Relaxed surfaces of Ti20SnGeS36 (P3m1)

Miller indices refer to the conventional cell with roughly a = 10.3 Å, c = 12.5 Å. A slab's termination, or an adsorbate's site, needn't be the most stable one. Unless it was free, the lattice is the bulk crystal's, which may come from another functional.

A (0001) slab (1 Ge, 36 S, 1 Sn and 20 Ti atoms), relaxed in r2SCAN with the first 20 atoms held:
58
Lattice="10.282 0 0 -5.141 8.9045 0 0 0 27.68" pbc="T T F"
S 1.743 1.006 12.564
S 5.141 0.986 12.593
S 8.539 1.006 12.564
S 0 3.948 12.566
S 3.424 3.959 12.593
S 6.858 3.959 12.593
S -1.722 6.93 12.566
S 1.722 6.93 12.566
S 5.141 6.892 12.564
Ti 0 5.936 13.993
Ti 5.141 2.968 14.053
S -1.727 4.939 15.444
S 1.727 4.939 15.444
S 0 7.931 15.444
S 0 2.017 15.508
S 3.421 1.975 15.476
S 6.861 1.975 15.476
S 5.141 4.954 15.476
S -3.394 7.896 15.508
S 3.394 7.896 15.508
Ge 0 5.936 8.338
S 0 1.966 9.733
S 3.432 1.982 9.702
S 6.85 1.982 9.702
S -1.746 4.928 9.67
S 1.746 4.928 9.67
S 5.141 4.941 9.702
S -3.438 7.921 9.733
S 3.438 7.921 9.733
S 0 7.952 9.67
Ti 3.365 0.058 11.111
Ti 6.917 0.058 11.111
Ti 1.733 2.886 11.111
Ti 8.549 2.886 11.111
Ti 3.508 5.961 11.111
Ti 6.774 5.961 11.111
Ti 0 0 11.164
Ti 5.141 2.968 11.161
Ti 0 5.936 11.186
Ti 0 0 16.768
Ti -1.663 3.021 16.941
Ti 1.663 3.021 16.941
Ti 5.141 2.968 16.946
Ti 0 5.936 16.922
Ti -3.356 5.954 16.941
Ti 3.356 5.954 16.941
Ti -1.693 8.834 16.941
Ti 1.693 8.834 16.941
S 1.718 0.992 18.339
S 5.141 0.971 18.318
S 8.564 0.992 18.339
S 3.411 3.967 18.318
S 6.871 3.967 18.318
S 5.141 6.92 18.339
S 0 3.968 18.371
S -1.704 6.92 18.371
S 1.704 6.92 18.371
Sn 0 0 20.001

A (10-11) slab (2 Ge, 72 S, 2 Sn and 40 Ti atoms), relaxed in r2SCAN with the first 39 atoms held:
116
Lattice="10.282 0 0 5.141 15.3994 0 0 0 27.8111" pbc="T T F"
Ti 10.282 6.841 11.49
Ti 1.717 2.761 12.15
Ti 8.565 2.761 12.15
S 3.436 1.043 12.225
S 6.846 1.043 12.225
S 10.282 1.029 12.198
S 3.398 4.493 12.23
S 6.884 4.493 12.23
Ti 5.141 2.862 12.308
S 10.282 4.505 12.264
Ge 5.141 13.34 12.458
S 8.562 7.429 13.124
S 12.002 7.429 13.124
S 5.141 7.478 13.108
Ti 3.437 9.206 13.144
Ti 6.845 9.206 13.144
Ti 10.282 9.228 13.182
S 8.555 10.915 13.155
S 12.009 10.915 13.155
S 5.141 10.958 13.196
Ti 10.282 1.015 14.637
S 6.871 14.696 14.643
S 10.282 14.662 14.615
S 13.693 14.696 14.643
Ti 3.49 0.985 14.656
Ti 6.792 0.985 14.656
S 5.141 2.747 14.694
S 1.722 2.771 14.663
S 8.56 2.771 14.663
S 10.282 5.697 15.511
Ti 5.141 7.34 15.482
S 3.394 5.729 15.576
S 6.888 5.729 15.576
Ti 8.579 7.469 15.594
Ti 11.985 7.469 15.594
S 3.431 9.166 15.566
S 6.851 9.166 15.566
S 10.282 9.185 15.596
Ti 10.282 3.36 16.299
S 10.282 7.704 6.9
S 3.364 4.538 7.331
S 6.918 4.538 7.331
S 3.474 7.857 7.326
S 6.808 7.857 7.326
S 10.282 4.49 7.382
Ti 5.141 6.116 7.589
Ti 8.634 6.232 7.596
Ti 11.93 6.232 7.596
S 5.141 14.067 7.814
S 8.646 14.194 8.104
S 11.918 14.194 8.104
S 5.141 10.899 8.243
S 8.495 10.917 8.262
S 12.069 10.917 8.262
Ti 10.282 12.419 8.5
Ti 6.867 12.692 8.519
Ti 13.697 12.692 8.519
Ti 5.141 8.554 8.936
S 1.71 2.692 9.752
S 5.141 2.747 9.785
S 8.572 2.692 9.752
Ti 3.379 4.367 9.839
Ti 6.903 4.367 9.839
Ti 10.282 4.431 9.825
S 5.141 6.206 9.879
S 8.542 6.244 9.893
S 12.022 6.244 9.893
Sn 10.282 15.315 9.992
S 3.439 9.087 10.676
S 6.843 9.087 10.676
S 10.282 9.122 10.662
Ti 5.141 10.815 10.709
Ti 8.534 10.817 10.766
Ti 12.03 10.817 10.766
S 10.282 12.573 10.796
S 6.881 12.689 10.831
S 13.683 12.689 10.831
S 8.57 12.923 16.934
S 11.994 12.923 16.934
S 5.141 13.02 16.983
Ti 10.282 14.74 17.029
Ti 6.917 14.756 17.023
Ti 13.647 14.756 17.023
S 3.443 1.095 17.115
S 6.839 1.095 17.115
S 10.282 1.063 17.131
Sn 5.141 10.313 17.8
S 1.745 3.95 17.904
S 5.141 3.982 17.895
S 8.537 3.95 17.904
Ti 10.282 5.72 17.935
Ti 3.41 5.813 17.966
Ti 6.872 5.813 17.966
S 5.141 7.46 18.013
S 8.564 7.552 18.049
S 12 7.552 18.049
Ti 5.141 1.647 18.834
Ti 8.545 12.898 19.2
Ti 12.019 12.898 19.2
Ti 5.141 13.172 19.272
S 6.931 14.664 19.529
S 10.282 14.67 19.52
S 13.633 14.664 19.529
Ge 10.282 8.073 19.705
S 6.772 11.384 19.67
S 13.792 11.384 19.67
S 10.282 11.508 19.906
Ti 1.746 3.989 20.209
Ti 8.536 3.989 20.209
Ti 5.141 4.052 20.194
S 3.45 2.328 20.438
S 6.832 2.328 20.438
S 3.393 5.68 20.484
S 6.889 5.68 20.484
S 10.282 5.78 20.452
S 10.282 2.737 21.103

A (10-11) slab (2 Ge, 72 S, 2 Sn and 40 Ti atoms), relaxed in r2SCAN with the first 48 atoms held:
116
Lattice="10.282 0 0 5.141 15.3994 0 0 0 29.9679" pbc="T T F"
Sn 10.282 15.396 12.434
S 3.414 9.116 12.844
S 6.868 9.116 12.844
Ti 5.141 10.842 12.844
S 10.282 9.152 12.85
Ti 8.548 10.911 12.895
Ti 12.016 10.911 12.895
S 10.282 12.602 12.874
S 6.855 12.675 12.931
S 13.709 12.675 12.931
Ti 10.282 6.841 13.647
Ti 1.717 2.761 14.307
Ti 8.565 2.761 14.307
S 3.436 1.043 14.382
S 6.846 1.043 14.382
S 10.282 1.029 14.355
S 3.398 4.493 14.387
S 6.884 4.493 14.387
S 10.282 4.505 14.421
Ti 5.141 2.862 14.465
Ge 5.141 13.34 14.615
S 8.562 7.429 15.281
S 12.002 7.429 15.281
S 5.141 7.478 15.265
Ti 3.437 9.206 15.301
Ti 6.845 9.206 15.301
Ti 10.282 9.228 15.339
S 8.555 10.915 15.312
S 12.009 10.915 15.312
S 5.141 10.958 15.353
Ti 3.49 0.985 16.812
Ti 6.792 0.985 16.812
Ti 10.282 1.015 16.794
S 1.722 2.771 16.82
S 8.56 2.771 16.82
S 6.871 14.696 16.8
S 10.282 14.662 16.772
S 13.693 14.696 16.8
S 5.141 2.747 16.851
Ti 5.141 7.34 17.639
S 3.394 5.729 17.733
S 6.888 5.729 17.733
S 10.282 5.697 17.668
S 3.431 9.166 17.722
S 6.851 9.166 17.722
Ti 8.579 7.469 17.751
Ti 11.985 7.469 17.751
S 10.282 9.185 17.753
Ge 5.141 4.279 7.908
S 10.282 7.725 9.135
S 3.372 4.44 9.484
S 6.91 4.44 9.484
S 10.282 4.464 9.502
S 3.44 7.876 9.497
S 6.842 7.876 9.497
Ti 5.141 6.272 9.647
Ti 8.667 6.204 9.749
Ti 11.897 6.204 9.749
S 5.141 14.006 9.802
S 8.624 14.254 10.285
S 11.94 14.254 10.285
S 5.141 10.888 10.379
S 8.515 10.955 10.381
S 12.049 10.955 10.381
Ti 10.282 12.52 10.58
Ti 6.897 12.717 10.609
Ti 13.667 12.717 10.609
Ti 5.141 8.589 11.124
S 1.715 2.701 11.923
S 5.141 2.738 11.941
S 8.567 2.701 11.923
Ti 3.425 4.396 12.007
Ti 6.857 4.396 12.007
Ti 10.282 4.41 11.99
S 5.141 6.202 12.02
S 8.546 6.236 12.036
S 12.018 6.236 12.036
Ti 10.282 3.354 18.388
S 8.571 12.926 19.096
S 11.993 12.926 19.096
S 5.141 13.03 19.153
Ti 10.282 14.747 19.186
Ti 6.926 14.76 19.184
Ti 13.638 14.76 19.184
S 3.447 1.099 19.27
S 6.835 1.099 19.27
S 10.282 1.07 19.276
S 1.732 3.962 20.039
S 8.55 3.962 20.039
Sn 5.141 10.315 20.013
S 5.141 3.992 20.066
Ti 3.37 5.843 20.117
Ti 6.912 5.843 20.117
Ti 10.282 5.784 20.107
S 5.141 7.453 20.163
S 8.578 7.514 20.178
S 11.986 7.514 20.178
Ti 5.141 1.659 21.005
Ti 8.559 12.897 21.367
Ti 12.005 12.897 21.367
Ti 5.141 13.195 21.441
S 6.936 14.682 21.68
S 10.282 14.674 21.677
S 13.628 14.682 21.68
S 6.766 11.412 21.858
S 13.798 11.412 21.858
S 10.282 11.498 22.025
Ti 1.653 3.955 22.338
Ti 8.629 3.955 22.338
Ti 5.141 4.054 22.357
S 10.282 5.698 22.548
S 3.464 2.326 22.615
S 6.818 2.326 22.615
S 3.361 5.651 22.611
S 6.921 5.651 22.611
S 10.282 2.495 23.044

A (11-20) slab (3 Ge, 108 S, 3 Sn and 60 Ti atoms), relaxed in r2SCAN:
174
Lattice="12.5639 0 0 0 17.8089 0 0 0 31.8091" pbc="T T F"
S 2.193 0.933 7.115
S 10.461 16.876 7.134
S 3.983 4.868 7.183
S 8.599 12.947 7.189
Ti 3.019 2.924 7.822
Ti 9.519 14.926 7.819
S 8.426 9.859 8.945
S 4.141 7.933 8.952
S 11.056 1.964 9.087
S 1.47 3.998 9.129
S 11.059 13.839 9.137
S 1.481 15.851 9.086
Ti 2.745 0.027 9.245
Ti 3.184 5.848 9.209
Ti 9.356 11.977 9.23
Ti 9.802 17.739 9.228
S 4.477 1.875 9.252
S 8.119 15.914 9.28
Sn 6.321 8.918 10.407
S 8.41 7.039 10.574
S 4.149 10.781 10.562
S 8.258 1.01 10.711
S 11.056 4.887 10.73
S 1.57 6.856 10.689
S 10.995 10.969 10.681
S 1.492 12.926 10.708
S 4.294 16.793 10.705
Ti 12.488 2.998 10.75
Ti 0.07 14.826 10.769
S 1.397 0.982 10.858
Ti 2.888 2.943 10.919
Ge 6.017 2.884 10.935
S 4.48 4.9 10.879
S 8.096 12.916 10.875
S 11.147 16.823 10.863
Ti 9.795 2.869 10.953
Ti 2.971 8.724 10.983
Ti 9.605 9.095 10.979
Ti 9.621 14.868 10.973
Ti 2.793 14.959 10.96
Ti 2.966 11.858 12.238
Ti 9.588 6.049 12.326
S 8.253 3.985 12.432
S 11.06 7.957 12.428
S 1.545 9.869 12.443
S 4.307 13.831 12.424
Ti 2.95 0.062 12.545
S 1.38 3.94 12.536
Ti 2.896 5.818 12.54
S 8.188 9.959 12.545
Ti 9.65 11.988 12.54
S 11.16 13.869 12.532
S 4.468 1.959 12.553
S 11.145 1.961 12.568
S 4.363 7.842 12.56
S 1.415 15.856 12.569
S 8.154 15.86 12.566
Ti 9.619 17.718 12.596
Ti 2.911 2.947 14.139
S 1.468 0.984 14.173
S 8.239 1.02 14.204
S 4.338 4.919 14.206
S 11.073 4.981 14.177
S 1.44 6.9 14.191
S 8.233 6.921 14.151
Ti 9.634 8.856 14.234
S 4.357 10.874 14.159
S 11.12 10.895 14.183
S 1.471 12.828 14.165
S 8.216 12.884 14.217
Ti 9.65 14.874 14.193
S 4.312 16.795 14.204
S 11.111 16.823 14.194
Ti 9.626 3.02 14.3
Ti 2.912 8.911 14.253
Ti 2.942 14.781 14.274
Ti 2.772 0.012 15.905
Sn 6.266 0.013 15.905
S 4.272 1.963 15.905
S 11.076 2.029 15.905
S 1.434 3.931 15.905
S 8.17 4.001 15.905
Ti 2.935 5.871 15.905
Ti 12.552 5.909 15.905
Ti 9.633 5.965 15.905
S 4.314 7.893 15.905
S 11.123 7.925 15.905
S 1.416 9.867 15.905
S 8.239 9.898 15.905
Ge 5.904 11.76 15.905
Ti 0.018 11.885 15.905
Ti 2.846 11.859 15.905
Ti 9.676 11.903 15.905
S 4.421 13.821 15.905
S 11.139 13.873 15.905
S 1.492 15.773 15.905
S 8.245 15.853 15.905
Ti 9.756 17.787 15.905
Ti 9.626 3.02 17.509
Ti 2.942 14.781 17.535
S 1.468 0.984 17.637
S 8.239 1.02 17.606
S 4.338 4.919 17.603
S 11.073 4.981 17.632
S 1.44 6.9 17.619
Ti 2.912 8.911 17.556
Ti 9.634 8.856 17.575
S 4.357 10.874 17.65
S 11.12 10.895 17.626
S 1.471 12.828 17.645
S 8.216 12.884 17.592
Ti 9.65 14.874 17.616
S 4.312 16.795 17.605
S 11.111 16.823 17.615
Ti 2.911 2.947 17.67
S 8.233 6.921 17.658
S 11.145 1.961 19.242
S 4.363 7.842 19.249
S 1.415 15.856 19.24
S 8.154 15.86 19.243
Ti 9.619 17.718 19.213
Ti 2.95 0.062 19.264
S 4.468 1.959 19.256
S 1.38 3.94 19.274
Ti 2.896 5.818 19.269
S 8.188 9.959 19.264
Ti 9.65 11.988 19.269
S 11.16 13.869 19.277
S 8.253 3.985 19.377
S 11.06 7.957 19.381
S 1.545 9.869 19.366
S 4.307 13.831 19.385
Ti 9.588 6.049 19.483
Ti 2.966 11.858 19.572
Ti 2.971 8.724 20.826
Ti 9.605 9.095 20.83
Ti 9.621 14.868 20.837
Ti 2.793 14.959 20.849
Ti 2.888 2.943 20.89
Ge 6.017 2.884 20.874
Ti 9.795 2.869 20.856
S 4.48 4.9 20.93
S 8.096 12.916 20.934
S 11.147 16.823 20.946
S 1.397 0.982 20.951
Ti 0.07 14.826 21.04
S 8.258 1.01 21.098
Ti 12.488 2.998 21.059
S 11.056 4.887 21.079
S 1.57 6.856 21.12
S 10.995 10.969 21.128
S 1.492 12.926 21.101
S 4.294 16.793 21.104
S 8.41 7.039 21.236
S 4.149 10.781 21.247
Sn 6.321 8.918 21.403
S 8.119 15.914 22.529
Ti 2.745 0.027 22.564
S 4.477 1.875 22.557
Ti 3.184 5.848 22.6
Ti 9.356 11.977 22.579
Ti 9.802 17.739 22.581
S 11.056 1.964 22.722
S 1.47 3.998 22.681
S 11.059 13.839 22.672
S 1.481 15.851 22.723
S 4.141 7.933 22.857
S 8.426 9.859 22.864
Ti 3.019 2.924 23.988
Ti 9.519 14.926 23.99
S 3.983 4.868 24.626
S 8.599 12.947 24.62
S 2.193 0.933 24.694
S 10.461 16.876 24.675

A (20-21) slab (3 Ge, 108 S, 3 Sn and 60 Ti atoms), relaxed in r2SCAN with the first 64 atoms held:
174
Lattice="10.282 0 0 5.141 26.6589 0 0 0 27.3181" pbc="T T F"
S 5.141 20.655 11.548
S 8.565 20.685 11.547
S 11.999 20.685 11.547
S 6.868 23.699 11.575
S 10.282 23.735 11.572
S 13.696 23.699 11.575
Ti 6.914 18.938 12.019
Ti 13.65 18.938 12.019
Ti 10.282 18.979 11.994
Ge 10.282 1.586 12.128
S 3.431 13.233 12.059
S 6.851 13.233 12.059
S 10.282 13.261 12.083
S 8.574 17.274 12.436
S 11.99 17.274 12.436
Ti 5.141 11.454 12.476
Ti 8.579 11.609 12.549
Ti 11.985 11.609 12.549
S 5.141 17.336 12.472
S 1.722 6.835 12.934
S 8.56 6.835 12.934
S 5.141 6.82 12.969
S 3.394 9.93 13.006
S 6.888 9.93 13.006
S 10.282 9.881 12.952
Ti 10.282 21.729 12.968
Ti 3.49 5.114 13.413
Ti 6.792 5.114 13.413
Ti 10.282 5.138 13.387
S 8.555 26.102 13.46
S 12.009 26.102 13.46
S 5.141 26.155 13.488
Sn 5.141 14.812 13.666
S 5.141 3.446 13.843
S 1.73 3.487 13.861
S 8.552 3.487 13.861
Ti 6.845 24.455 13.915
Ti 10.282 24.487 13.945
Ti 13.719 24.455 13.915
Ti 10.282 7.847 14.347
S 6.884 19.671 14.32
S 10.282 19.692 14.349
S 13.68 19.671 14.32
S 8.562 22.74 14.38
S 12.002 22.74 14.38
S 5.141 22.783 14.351
Ti 8.565 17.983 14.715
Ti 11.999 17.983 14.715
Ti 5.141 18.123 14.839
S 5.141 12.244 14.851
S 8.568 12.33 14.885
S 11.996 12.33 14.885
S 10.282 16.33 15.233
Ti 10.282 10.542 15.302
Ti 3.407 10.623 15.332
Ti 6.875 10.623 15.332
S 3.436 16.35 15.255
S 6.846 16.35 15.255
S 10.282 5.839 15.744
S 3.424 5.868 15.743
S 6.858 5.868 15.743
S 1.727 8.882 15.772
S 5.141 8.918 15.768
S 8.555 8.882 15.772
S 5.141 8.538 7.038
S 8.637 8.805 7.299
S 11.927 8.805 7.299
S 10.282 0.941 7.406
S 3.501 1.181 7.652
S 6.781 1.181 7.652
Ti 10.282 7.129 8.043
Ti 3.45 7.332 8.076
Ti 6.832 7.332 8.076
S 1.794 5.568 8.198
S 8.488 5.568 8.198
S 5.141 5.595 8.257
S 10.282 21.291 8.424
Ge 5.141 16.676 8.476
Ti 6.87 26.518 8.511
Ti 13.694 26.518 8.511
Ti 10.282 26.266 8.561
S 6.83 21.498 8.692
S 13.734 21.498 8.692
Ti 10.282 9.676 8.762
S 8.575 13.966 8.81
S 11.989 13.966 8.81
S 5.141 24.724 8.754
S 8.499 24.754 8.753
S 12.065 24.754 8.753
Sn 5.141 2.819 9.077
S 5.141 14.376 9.27
Ti 5.141 19.99 9.354
Ti 8.658 19.957 9.36
Ti 11.906 19.957 9.36
S 6.834 18.192 9.562
S 10.282 18.237 9.621
S 13.73 18.192 9.562
Ti 3.373 12.758 9.839
Ti 6.909 12.758 9.839
Ti 10.282 12.756 9.851
S 5.141 11.122 9.973
Ti 5.141 22.636 10.034
S 8.583 10.959 10.105
S 11.981 10.959 10.105
S 10.282 7.828 10.256
S 3.428 7.868 10.268
S 6.854 7.868 10.268
Ti 1.758 6.064 10.64
Ti 8.524 6.064 10.64
S 5.141 0.426 10.711
S 1.735 0.52 10.724
S 8.547 0.52 10.724
Ti 5.141 6.151 10.729
S 3.45 4.436 11.042
S 6.832 4.436 11.042
S 10.282 4.446 11.022
Ti 5.141 25.335 11.163
Ti 8.549 25.382 11.203
Ti 12.015 25.382 11.203
Ti 1.776 4.176 16.125
Ti 5.141 4.177 16.12
Ti 8.506 4.176 16.125
S 6.834 25.142 16.273
S 10.282 25.127 16.301
S 13.73 25.142 16.273
Ge 10.282 13.318 16.394
S 3.431 2.401 16.566
S 6.851 2.401 16.566
S 10.282 2.499 16.606
Ti 5.141 23.428 16.594
Ti 8.529 23.534 16.67
Ti 12.035 23.534 16.67
S 6.856 21.721 17.053
S 13.708 21.721 17.053
S 10.282 21.771 17.056
S 5.141 18.625 17.226
S 8.582 18.65 17.215
S 11.982 18.65 17.215
Ti 5.141 6.905 17.256
Ti 3.469 16.882 17.502
Ti 6.813 16.882 17.502
Ti 10.282 16.859 17.465
S 10.282 11.316 17.709
S 3.396 11.24 17.766
S 6.886 11.24 17.766
Ti 8.53 9.537 17.984
Ti 12.034 9.537 17.984
Ti 5.141 9.595 17.96
Sn 10.282 0.152 18.273
S 5.141 15.559 18.367
S 8.56 15.624 18.411
S 12.004 15.624 18.411
Ti 10.282 19.929 18.531
S 1.792 4.816 18.558
S 5.141 4.809 18.552
S 8.49 4.816 18.558
S 3.45 7.982 18.626
S 6.832 7.982 18.626
Ti 3.417 3.021 18.75
Ti 6.865 3.021 18.75
Ti 10.282 3.326 18.748
S 5.141 23.988 19.05
S 8.484 24.028 19.116
S 12.08 24.028 19.116
S 10.282 8.594 19.192
Ti 6.836 22.256 19.245
Ti 13.728 22.256 19.245
Ti 10.282 22.472 19.273
S 1.627 1.745 19.676
S 8.655 1.745 19.676
S 5.141 1.876 19.791
S 8.642 20.794 20.016
S 11.922 20.794 20.016
S 5.141 21.05 20.278

A (10-10) slab (2 Ge, 72 S, 2 Sn and 40 Ti atoms), relaxed in r2SCAN with the first 50 atoms held:
116
Lattice="10.282 0 0 0 12.5639 0 0 0 31.5468" pbc="T T F"
S 1.727 1.42 12.322
S 8.555 1.42 12.322
S 5.141 1.453 12.307
S 5.141 8.216 12.32
S 1.73 8.26 12.323
S 8.552 8.26 12.323
S 3.414 4.315 13.295
S 6.868 4.315 13.295
S 0 4.374 13.304
S 0 11.106 13.313
S 3.424 11.134 13.302
S 6.858 11.134 13.302
Ti 5.141 0.029 14.293
Ti 1.704 2.914 14.275
Ti 8.578 2.914 14.275
Ti 5.141 2.955 14.293
Ti 1.773 9.645 14.331
Ti 8.509 9.645 14.331
Ti 5.141 9.675 14.293
S 0 1.484 15.244
S 3.421 1.453 15.286
S 6.861 1.453 15.286
S 3.433 8.216 15.279
S 6.849 8.216 15.279
S 0 8.286 15.292
S 1.71 4.281 16.274
S 5.141 4.315 16.287
S 8.572 4.281 16.274
S 1.743 11.105 16.254
S 5.141 11.134 16.275
S 8.539 11.105 16.254
Ti 3.424 9.645 17.19
Ti 6.858 9.645 17.19
Ti 0 2.743 17.261
Ti 3.438 2.914 17.278
Ti 6.844 2.914 17.278
Sn 0 6.306 17.261
Ti 0 9.819 17.261
S 5.141 1.42 18.235
S 1.705 8.286 18.245
S 5.141 8.26 18.231
S 8.577 8.286 18.245
S 1.747 1.484 18.269
S 8.535 1.484 18.269
S 0 4.281 19.235
S 3.427 4.374 19.239
S 6.855 4.374 19.239
S 3.419 11.106 19.235
S 6.863 11.106 19.235
S 0 11.105 19.274
S 0 10.257 7.046
S 0 3.758 7.13
S 3.504 3.934 7.184
S 6.778 3.934 7.184
S 3.428 10.737 7.184
S 6.854 10.737 7.184
Sn 5.141 5.814 7.927
Ti 1.793 9.786 8.435
Ti 8.489 9.786 8.435
Ti 1.711 3.063 8.53
Ti 8.571 3.063 8.53
Ti 5.141 9.858 8.516
Ti 5.141 2.79 8.621
S 0 1.471 9.347
S 3.348 1.472 9.33
S 6.934 1.472 9.33
S 3.443 8.274 9.318
S 6.839 8.274 9.318
S 0 8.179 9.356
S 5.141 4.367 10.314
S 1.74 11.171 10.309
S 8.542 11.171 10.309
S 1.712 4.413 10.363
S 8.57 4.413 10.363
S 5.141 11.151 10.389
Ti 0 0.008 11.333
Ge 0 6.76 11.291
Ti 0 2.891 11.401
Ti 3.409 2.905 11.376
Ti 6.873 2.905 11.376
Ti 3.491 9.638 11.397
Ti 6.791 9.638 11.397
Ti 0 9.746 11.353
Ti 5.141 2.817 20.197
Ti 1.759 2.934 20.158
Ti 8.523 2.934 20.158
Ti 1.666 9.663 20.178
Ti 5.141 9.671 20.168
Ti 8.616 9.663 20.178
Ti 5.141 12.502 20.212
Ge 5.141 5.821 20.318
S 0 1.408 21.121
S 3.398 1.364 21.192
S 6.884 1.364 21.192
S 0 8.144 21.167
S 3.419 8.21 21.239
S 6.863 8.21 21.239
S 5.141 4.317 22.22
S 5.141 11.119 22.232
S 1.773 4.27 22.297
S 8.509 4.27 22.297
S 1.675 11.07 22.301
S 8.607 11.07 22.301
Ti 0 2.817 22.981
Ti 0 0.193 23.127
Ti 3.404 2.72 23.059
Ti 6.878 2.72 23.059
Ti 0 9.391 23.083
Ti 3.392 9.509 23.127
Ti 6.89 9.509 23.127
S 1.676 1.483 24.203
S 8.606 1.483 24.203
S 1.725 8.569 24.386
S 8.557 8.569 24.386
S 5.141 2.205 24.512
S 5.141 8.869 24.485

A (10-10) slab (3 Ge, 108 S, 3 Sn and 60 Ti atoms), relaxed in r2SCAN with the first 46 atoms held:
174
Lattice="10.282 0 0 0 12.5639 0 0 0 40.4513" pbc="T T F"
Ti 3.424 9.645 17.19
Ti 6.858 9.645 17.19
Ti 0 2.743 17.261
Ti 3.438 2.914 17.278
Ti 6.844 2.914 17.278
Sn 0 6.306 17.261
Ti 0 9.819 17.261
S 5.141 1.42 18.235
S 1.705 8.286 18.245
S 5.141 8.26 18.231
S 8.577 8.286 18.245
S 1.747 1.484 18.269
S 8.535 1.484 18.269
S 0 4.281 19.235
S 3.427 4.374 19.239
S 6.855 4.374 19.239
S 3.419 11.106 19.235
S 6.863 11.106 19.235
S 0 11.105 19.274
Ti 5.141 2.828 20.229
Ti 1.734 2.914 20.23
Ti 8.548 2.914 20.23
Ge 5.141 5.89 20.229
Ti 5.141 9.659 20.229
Ti 5.141 12.533 20.229
Ti 1.651 9.645 20.261
Ti 8.631 9.645 20.261
S 3.414 1.42 21.226
S 6.868 1.42 21.226
S 0 1.453 21.211
S 0 8.216 21.224
S 3.411 8.26 21.228
S 6.871 8.26 21.228
S 1.727 4.315 22.2
S 8.555 4.315 22.2
S 5.141 4.374 22.208
S 1.717 11.134 22.206
S 5.141 11.106 22.217
S 8.565 11.134 22.206
Ti 0 0.029 23.197
Ti 3.437 2.914 23.179
Ti 6.845 2.914 23.179
Ti 0 2.955 23.197
Ti 3.368 9.645 23.235
Ti 6.914 9.645 23.235
Ti 0 9.675 23.197
S 0 3.735 7.138
S 0 10.236 7.077
S 3.506 3.902 7.19
S 6.776 3.902 7.19
S 3.429 10.708 7.213
S 6.853 10.708 7.213
Sn 5.141 5.788 7.924
Ti 1.708 3.041 8.542
Ti 8.574 3.041 8.542
Ti 1.794 9.762 8.465
Ti 5.141 9.819 8.543
Ti 8.488 9.762 8.465
Ti 5.141 2.765 8.633
S 3.439 8.237 9.339
S 6.843 8.237 9.339
S 0 1.449 9.354
S 3.347 1.455 9.351
S 6.935 1.455 9.351
S 0 8.165 9.388
S 5.141 4.35 10.316
S 1.741 11.141 10.344
S 8.541 11.141 10.344
S 1.71 4.403 10.366
S 8.572 4.403 10.366
S 5.141 11.107 10.415
Ti 0 0.001 11.344
Ge 0 6.73 11.307
Ti 0 2.875 11.404
Ti 3.397 2.908 11.398
Ti 6.885 2.908 11.398
Ti 3.492 9.592 11.425
Ti 6.79 9.592 11.425
Ti 0 9.724 11.4
S 1.726 1.421 12.342
S 8.556 1.421 12.342
S 5.141 1.453 12.314
S 1.725 8.212 12.354
S 5.141 8.157 12.35
S 8.557 8.212 12.354
S 3.417 4.331 13.294
S 6.865 4.331 13.294
S 0 4.362 13.325
S 0 11.145 13.341
S 3.431 11.119 13.296
S 6.851 11.119 13.296
Ti 5.141 0.032 14.31
Ti 1.667 2.922 14.273
Ti 8.615 2.922 14.273
Ti 5.141 2.959 14.314
Ti 5.141 9.654 14.301
Ti 1.763 9.654 14.351
Ti 8.519 9.654 14.351
S 0 1.464 15.254
S 3.426 1.456 15.291
S 6.856 1.456 15.291
S 3.425 8.21 15.291
S 6.857 8.21 15.291
S 0 8.289 15.301
S 1.707 4.284 16.282
S 5.141 4.323 16.295
S 8.575 4.284 16.282
S 1.746 11.113 16.266
S 5.141 11.13 16.273
S 8.536 11.113 16.266
S 5.141 1.483 24.146
S 1.72 1.454 24.185
S 8.562 1.454 24.185
S 1.707 8.217 24.179
S 8.575 8.217 24.179
S 5.141 8.273 24.182
S 0 4.329 25.175
S 3.428 4.289 25.164
S 6.854 4.289 25.164
S 0 11.132 25.175
S 3.401 11.117 25.152
S 6.881 11.117 25.152
Ti 5.141 2.77 26.133
Sn 5.141 6.286 26.11
Ti 1.732 9.654 26.093
Ti 8.55 9.654 26.093
Ti 5.141 9.801 26.11
Ti 1.685 2.921 26.184
Ti 8.597 2.921 26.184
S 0 1.397 27.097
S 0 8.263 27.126
S 3.433 8.259 27.13
S 6.849 8.259 27.13
S 3.398 1.486 27.161
S 6.884 1.486 27.161
S 5.141 4.328 28.135
S 1.701 4.407 28.117
S 8.581 4.407 28.117
S 1.746 11.116 28.132
S 8.536 11.116 28.132
S 5.141 11.118 28.158
Ti 3.376 2.961 29.028
Ti 6.906 2.961 29.028
Ti 3.486 9.661 29.042
Ti 6.796 9.661 29.042
Ti 0 2.829 29.059
Ti 0 9.682 29.052
Ti 0 12.506 29.09
Ge 0 5.85 29.215
S 5.141 1.437 29.994
S 5.141 8.143 30.047
S 1.742 1.379 30.061
S 8.54 1.379 30.061
S 1.721 8.224 30.124
S 8.561 8.224 30.124
S 0 4.322 31.097
S 0 11.133 31.113
S 3.363 4.287 31.176
S 6.919 4.287 31.176
S 3.472 11.074 31.188
S 6.81 11.074 31.188
Ti 1.735 2.73 31.929
Ti 8.547 2.73 31.929
Ti 5.141 2.838 31.857
Ti 5.141 0.213 31.992
Ti 5.141 9.391 31.962
Ti 1.753 9.522 32.011
Ti 8.529 9.522 32.011
S 3.467 1.497 33.076
S 6.815 1.497 33.076
S 3.415 8.565 33.262
S 6.867 8.565 33.262
S 0 2.204 33.38
S 0 8.9 33.376
